Relaxed point defects in Si2PAl (R3m)

Each is one defect in a periodic cell, named by the atoms that it adds and removes. Nearby atoms may have rearranged, and its site needn't be the most stable one. Unless it was free, the lattice is the bulk crystal's, which may come from another functional.

One interstitial H atom (Al8HP8Si16), relaxed in r2SCAN+rVV10 with the lattice free:
33
Lattice="3.8547 6.6766 0.0001 3.8546 -6.6766 0.0003 -0.0005 17.8044 -12.8114" pbc="T T T"
Si 3.857 24.416 -12.8
P 3.857 11.063 -10.508
P 1.978 14.43 -10.521
P 5.736 14.43 -10.518
P 3.857 17.684 -10.521
Al 3.857 19.966 -10.088
Al 3.856 13.262 -9.637
Al 1.906 16.641 -9.637
Al 5.808 16.641 -9.636
H 3.867 6.606 -8.361
Si 1.919 9.944 -7.17
Si 5.796 9.944 -7.171
Si 3.857 13.301 -7.17
Si 3.858 6.611 -6.821
Si 0.003 8.837 -6.358
Si 3.858 8.904 -6.332
Si 1.988 12.142 -6.329
Si 5.727 12.142 -6.332
P 3.858 2.16 -4.076
P 1.926 5.496 -4.057
P 5.791 5.496 -4.054
P 3.858 8.842 -4.057
Al 3.858 4.378 -3.233
Al 1.924 7.728 -3.234
Al 5.792 7.728 -3.233
Al 3.859 11.062 -3.227
Si 3.859 -2.291 -0.783
Si 1.93 1.047 -0.767
Si 5.787 1.047 -0.767
Si 3.858 4.387 -0.767
Si 3.858 -0.074 -0.007
Si 1.923 3.278 -0.005
Si 5.794 3.278 -0.007
